Relaxed surfaces of Th5Bi3 (P63/mcm)

Miller indices refer to the conventional cell with roughly a = 9.6 Å, c = 6.5 Å. A slab's termination, or an adsorbate's site, needn't be the most stable one. Unless it was free, the lattice is the bulk crystal's, which may come from another functional.

A (10-10) slab (12 Bi and 20 Th atoms, net moment 5.6 μB), relaxed in r2SCAN+rVV10:
32
Lattice="6.4671 0 0 0 9.5249 0 0 0 30.2405" pbc="T T F"
Bi 4.85 1.839 7.688
Bi 1.617 7.686 7.688
Th 0 4.762 8.288
Th 3.234 4.762 8.288
Th 1.617 1.251 8.836
Th 4.85 8.274 8.836
Th 4.85 2.386 10.954
Bi 1.617 3.678 10.992
Bi 4.85 5.847 10.992
Th 1.617 7.139 10.954
Th 1.617 1.246 13.116
Th 4.85 8.279 13.116
Th 0 4.762 13.738
Th 3.234 4.762 13.738
Bi 4.85 1.826 14.161
Bi 1.617 7.699 14.161
Bi 1.617 2.936 16.08
Bi 4.85 6.589 16.08
Th 0 0 16.503
Th 3.234 0 16.503
Th 4.85 3.516 17.125
Th 1.617 6.009 17.125
Bi 4.85 1.085 19.248
Bi 1.617 8.44 19.248
Th 1.617 2.377 19.286
Th 4.85 7.148 19.286
Th 4.85 3.512 21.405
Th 1.617 6.013 21.405
Th 0 0 21.952
Th 3.234 0 21.952
Bi 1.617 2.923 22.553
Bi 4.85 6.601 22.553

A (0001) slab (12 Bi and 20 Th atoms, net moment 7.3 μB), relaxed in r2SCAN+rVV10:
32
Lattice="9.5249 0 0 -4.7625 8.2488 0 0 0 28.5543" pbc="T T F"
Th 0 5.499 7.927
Bi 3.763 0.052 9.184
Bi 7.598 3.233 9.184
Bi 2.926 4.964 9.184
Th 1.122 2.024 9.727
Th -3.571 6.265 9.727
Th 2.449 8.208 9.727
Th 4.762 2.75 10.9
Th 0 5.499 11.029
Th 2.418 0.003 12.547
Th 8.313 2.093 12.547
Th 3.556 6.153 12.547
Bi 5.806 0.011 12.697
Bi 1.869 3.215 12.697
Bi 6.613 5.023 12.697
Th 4.762 2.75 14.259
Th 0 5.499 14.295
Bi -1.85 3.226 15.857
Bi 2.893 5.033 15.857
Bi -1.043 8.238 15.857
Th 1.206 2.096 16.007
Th -3.55 6.156 16.007
Th 2.344 8.246 16.007
Th 4.762 2.75 17.525
Th 0 5.499 17.654
Th 2.314 0.04 18.827
Th 8.333 1.983 18.827
Th 3.641 6.225 18.827
Bi 1.836 3.285 19.37
Bi -2.836 5.016 19.37
Bi 1 8.197 19.37
Th 4.762 2.75 20.627

A (11-22) slab (24 Bi and 40 Th atoms, net moment 11 μB), relaxed in r2SCAN+rVV10:
64
Lattice="11.5129 0 0 0 16.4976 0 0 0 25.1032" pbc="T T F"
Bi 0.198 0 7.735
Bi 11.194 5.048 8.095
Bi 11.194 11.449 8.095
Th 6.249 1.983 8.265
Th 6.249 14.514 8.265
Th 1.963 2.674 8.501
Th 7.834 5.166 8.539
Th 7.834 11.331 8.539
Th 1.963 13.824 8.501
Bi 4.483 4.969 8.588
Bi 4.483 11.528 8.588
Th 10.915 8.249 8.854
Th 4.75 8.249 9.137
Bi 3.842 0 9.166
Th 9.754 2.048 9.353
Th 9.754 14.45 9.353
Bi 7.909 8.249 10.116
Th 2.055 6.121 10.539
Th 2.055 10.377 10.539
Th 0.969 0 11.125
Th 3.948 2.766 11.142
Bi 7.287 3.22 11.081
Th 9.749 5.537 11.146
Th 9.749 10.96 11.146
Bi 7.287 13.278 11.081
Th 3.948 13.732 11.142
Th 6.804 0 11.32
Bi 0.631 3.208 11.52
Bi 0.631 13.29 11.52
Th 5.83 6.186 11.773
Th 5.83 10.312 11.773
Bi 0.089 8.249 12.09
Bi 3.851 0 13.014
Th 9.623 2.063 13.33
Th 9.623 14.435 13.33
Bi 3.309 5.041 13.583
Bi 3.309 11.457 13.583
Th 8.649 8.249 13.783
Th 5.704 2.711 13.958
Bi 8.167 5.029 14.022
Th 11.505 5.483 13.961
Th 2.971 8.249 13.978
Th 11.505 11.015 13.961
Bi 8.167 11.468 14.022
Th 5.704 13.786 13.958
Th 1.885 2.128 14.564
Th 1.885 14.37 14.564
Bi 7.544 0 14.988
Th 5.699 6.201 15.75
Th 5.699 10.297 15.75
Bi 0.098 8.249 15.938
Th 10.703 0 15.966
Th 4.538 0 16.249
Bi 10.97 3.28 16.515
Bi 10.97 13.218 16.515
Th 7.619 3.082 16.564
Th 1.977 5.575 16.602
Th 1.977 10.923 16.602
Th 7.619 13.415 16.564
Th 9.204 6.266 16.838
Th 9.204 10.232 16.838
Bi 4.259 3.201 17.008
Bi 4.259 13.297 17.008
Bi 3.742 8.249 17.368

A (10-12) slab (24 Bi and 40 Th atoms, net moment 11.8 μB), relaxed in r2SCAN+rVV10 with the first 28 atoms held:
64
Lattice="9.5249 0 0 0 17.7199 0 0 0 26.977" pbc="T T F"
Th 8.309 2.551 11.215
Th 5.978 11.411 11.215
Th 0 6.3 11.481
Th 4.762 15.16 11.481
Th 2.432 0.59 11.983
Bi 5.846 0.59 11.983
Th 2.331 9.45 11.983
Bi 8.441 9.45 11.983
Th 4.762 3.74 12.485
Th 0 12.6 12.485
Th 5.978 7.489 12.752
Th 8.309 16.349 12.752
Bi 2.923 6.484 13.146
Bi 1.839 15.344 13.146
Bi 7.686 4.736 13.831
Bi 6.602 13.596 13.831
Th 1.216 3.731 14.225
Th 3.547 12.591 14.225
Th 0 7.48 14.492
Th 4.762 16.34 14.492
Bi 3.679 1.77 14.994
Th 7.093 1.77 14.994
Bi 1.084 10.63 14.994
Th 7.194 10.63 14.994
Th 4.762 4.92 15.496
Th 0 13.78 15.496
Th 3.547 8.669 15.762
Th 1.216 17.529 15.762
Bi 7.697 2.265 7.794
Bi 6.591 11.125 7.794
Th 9.511 4.884 8.556
Th 4.777 13.744 8.556
Bi 0.982 8.133 8.713
Bi 3.78 16.993 8.713
Th 0.977 1.023 8.924
Th 3.786 9.883 8.924
Th 7.162 8.294 9.207
Th 7.125 17.154 9.207
Th 4.765 2.433 9.399
Th 9.522 11.293 9.399
Th 3.52 6.387 9.882
Th 1.242 15.247 9.882
Bi 6.557 5.246 10.023
Bi 7.73 14.106 10.023
Bi 1.904 3.593 10.799
Bi 2.859 12.453 10.799
Bi 6.666 7.627 16.178
Bi 7.621 16.487 16.178
Bi 1.795 5.975 16.954
Bi 2.968 14.835 16.954
Th 8.283 4.833 17.095
Th 6.005 13.693 17.095
Th 0.003 8.788 17.578
Th 4.76 17.648 17.578
Th 2.4 2.926 17.77
Th 2.363 11.786 17.77
Th 8.548 1.337 18.053
Th 5.739 10.197 18.053
Bi 5.745 3.087 18.264
Bi 8.543 11.947 18.264
Th 4.748 6.336 18.421
Th 0.014 15.196 18.421
Bi 1.828 0.095 19.183
Bi 2.934 8.955 19.183

A (10-11) slab (18 Bi and 30 Th atoms, net moment 4.1 μB), relaxed in r2SCAN+rVV10:
48
Lattice="9.5249 0 0 4.7625 10.4817 0 0 0 30.8343" pbc="T T F"
Th 5.696 3.885 8.266
Bi 2.586 2.965 8.39
Th 4.261 0.085 8.693
Bi 10.407 7.515 8.909
Bi 7.493 1.381 9.302
Th 9.228 4.343 9.349
Th 7.024 7.614 9.322
Th 3.338 5.818 10.311
Th 0.994 0.636 10.482
Th 4.586 2.161 11.103
Bi 6.444 5.015 11.153
Th 11.732 9.448 11.455
Bi 8.351 9.547 11.728
Th 9.421 6.339 11.957
Bi 1.704 3.55 12.167
Th 8.197 2.537 12.576
Th 5.891 7.85 12.937
Bi 12.367 6.982 13.549
Th 4.64 4.113 13.755
Bi 5.815 0.958 14.067
Th 2.383 1.09 14.212
Th 9.495 8.275 14.602
Bi 7.662 5.431 14.674
Th 10.709 4.614 15.442
Th 13.103 9.858 15.393
Th 4.792 6.197 16.233
Bi 6.625 9.041 16.161
Th 7.142 2.9 16.623
Bi 3.71 3.033 16.767
Th 9.648 10.359 17.079
Bi 11.445 7.49 17.285
Th 8.396 6.622 17.897
Th 1.328 1.453 18.259
Bi 7.821 0.44 18.667
Th 4.866 8.133 18.877
Bi 5.936 4.925 19.107
Th 2.555 5.024 19.38
Th 4.939 1.829 19.731
Bi 7.844 9.457 19.681
Th 8.531 3.354 20.352
Th 10.949 8.653 20.523
Bi 2.032 2.61 21.532
Th 7.263 6.858 21.513
Th 5.06 10.128 21.485
Bi 3.881 6.957 21.925
Th 5.264 3.905 22.141
Bi 6.939 1.025 22.444
Th 3.829 0.105 22.569

A (21-30) slab (24 Bi and 40 Th atoms, net moment 12.9 μB), relaxed in r2SCAN+rVV10:
64
Lattice="6.4671 0 0 0 25.2006 0 0 0 27.1018" pbc="T T F"
Bi 4.85 24.123 7.776
Bi 4.85 19.124 8.066
Th 4.85 9.743 8.402
Bi 1.617 10.71 8.351
Th 3.298 1.741 8.463
Th 6.403 1.741 8.463
Th 4.85 5.371 9.048
Th 1.617 17.998 9.039
Bi 4.85 12.916 9.115
Bi 1.617 4.554 9.398
Th 4.85 16.128 9.357
Th 3.27 21.747 9.436
Th 6.43 21.747 9.436
Th 1.617 13.911 9.63
Th 1.617 7.785 9.781
Bi 1.617 24.535 9.973
Bi 4.85 7.944 11.019
Bi 4.85 2.833 11.128
Th 4.85 24.811 11.22
Th 0.002 10.845 11.419
Th 3.232 10.845 11.419
Th 4.85 18.677 11.39
Bi 1.617 19.798 11.668
Th 1.617 1.987 11.79
Th 4.85 14.261 12.157
Bi 4.85 21.816 12.407
Th 0.006 5.412 12.46
Th 3.228 5.412 12.46
Th 1.617 16.694 12.63
Bi 1.617 13.497 12.794
Th 1.617 22.973 12.815
Bi 1.617 8.333 13.046
Bi 4.85 16.867 14.056
Th 4.85 2.228 14.286
Bi 4.85 11.704 14.308
Th 4.85 8.506 14.472
Th 3.239 19.788 14.641
Th 6.461 19.788 14.641
Bi 1.617 3.384 14.695
Th 1.617 10.94 14.944
Th 4.85 23.214 15.312
Bi 4.85 5.403 15.434
Th 1.617 6.523 15.712
Th 3.235 14.355 15.683
Th 6.465 14.355 15.683
Th 1.617 0.389 15.882
Bi 1.617 22.368 15.974
Bi 1.617 17.257 16.083
Bi 4.85 0.665 17.129
Th 4.85 17.415 17.321
Th 4.85 11.29 17.472
Th 0.037 3.453 17.666
Th 3.197 3.453 17.666
Th 1.617 9.072 17.745
Bi 4.85 20.646 17.704
Bi 1.617 12.284 17.987
Th 4.85 7.202 18.063
Th 1.617 19.829 18.053
Th 0.064 23.459 18.639
Th 3.169 23.459 18.639
Th 1.617 15.457 18.699
Bi 4.85 14.49 18.751
Bi 1.617 6.077 19.036
Bi 1.617 1.078 19.326

A (11-20) slab (18 Bi and 30 Th atoms, net moment 9.8 μB), relaxed in r2SCAN+rVV10 with the first 19 atoms held:
48
Lattice="6.4671 0 0 0 16.4976 0 0 0 29.7753" pbc="T T F"
Bi 1.617 0 12.44
Th 4.85 6.143 12.572
Th 4.85 10.355 12.572
Bi 1.617 5.063 13.196
Bi 1.617 11.435 13.196
Th 4.85 0 13.687
Th 1.617 8.249 13.788
Bi 4.85 3.186 14.28
Bi 4.85 13.312 14.28
Th 1.617 2.106 14.903
Th 1.617 14.392 14.903
Bi 4.85 8.249 15.035
Th 0 5.499 16.119
Th 3.234 5.499 16.119
Th 0 10.998 16.119
Th 3.234 10.998 16.119
Bi 1.617 8.249 17.203
Th 4.85 2.106 17.335
Th 4.85 14.392 17.335
Th 4.85 2.174 8.103
Th 4.85 14.324 8.103
Bi 1.617 3.137 8.253
Bi 1.617 13.361 8.253
Th 1.617 0 9.141
Bi 4.85 5.142 9.383
Bi 4.85 11.355 9.383
Th 1.617 6.017 10.131
Th 4.85 8.249 10.124
Th 1.617 10.48 10.131
Bi 4.85 0 10.366
Th 0.001 2.775 11.322
Th 3.232 2.775 11.322
Th 0.001 13.722 11.322
Th 3.232 13.722 11.322
Bi 1.617 3.187 17.906
Bi 1.617 13.31 17.906
Th 4.85 8.249 18.339
Th 1.617 0 18.448
Bi 4.85 5.136 19.232
Bi 4.85 11.362 19.232
Th 1.617 6.028 19.542
Th 1.617 10.47 19.542
Bi 4.85 0 19.779
Th 0.063 2.632 20.734
Th 3.17 2.632 20.734
Th 0.063 13.866 20.734
Th 3.17 13.866 20.734
Bi 1.617 0 21.949

A (21-31) slab (24 Bi and 40 Th atoms, net moment 0.7 μB), relaxed in r2SCAN+rVV10:
64
Lattice="11.5129 0 0 3.3254 15.715 0 0 0 26.0886" pbc="T T F"
Bi 9.151 14.14 7.764
Th 7.78 3.295 8.016
Th 11.391 2.638 8.344
Bi 8.786 9.328 8.388
Th 5.418 9.341 8.472
Bi 12.429 5.833 8.663
Bi 2.142 9.85 8.689
Th 8.534 0.168 8.937
Bi 5.816 6.126 8.882
Th 6.23 15.629 8.873
Th 11.079 11.839 8.953
Th 9.121 6.01 9.262
Th 2.691 3.195 9.554
Th 7.178 12.099 9.577
Th 3.521 12.922 9.627
Bi 5.671 1.715 9.877
Th 11.162 8.229 10.583
Th 3.314 7.232 10.67
Bi 9.324 2.959 10.786
Th 9.085 14.24 11.144
Th 7.265 8.352 11.392
Bi 12.412 13.812 11.411
Bi 4.816 10.443 11.485
Th 11.612 0.787 11.569
Th 6.4 4.536 11.66
Bi 5.779 14.323 11.722
Th 12.203 4.622 11.782
Bi 9.619 10.981 11.773
Th 13.003 10.543 11.956
Th 3.754 1.724 12.501
Th 7.536 0.855 12.634
Bi 9.33 6.172 12.667
Bi 13.082 7.49 13.422
Th 3.363 12.807 13.455
Th 7.144 11.939 13.588
Th 9.409 3.119 14.133
Bi 1.28 2.681 14.316
Th 10.208 9.041 14.307
Th 4.498 9.126 14.429
Bi 8.445 15.055 14.366
Th 10.799 12.875 14.519
Bi 6.082 3.219 14.604
Th 3.633 5.31 14.697
Bi 13.324 15.565 14.678
Th 5.138 15.137 14.945
Bi 13.087 10.703 15.303
Th 7.585 6.431 15.419
Th 11.249 5.433 15.506
Bi 5.228 11.948 16.211
Th 7.377 0.74 16.461
Th 3.72 1.563 16.512
Th 8.207 10.467 16.535
Th 1.777 7.652 16.827
Th 11.332 1.823 17.136
Bi 5.082 7.536 17.206
Th 13.877 13.494 17.152
Th 7.994 13.748 17.216
Bi 8.756 3.812 17.4
Bi 9.982 7.829 17.425
Th 5.48 4.321 17.617
Bi 2.112 4.335 17.701
Th 11.02 11.024 17.745
Th 3.119 10.368 18.072
Bi 5.073 15.237 18.324
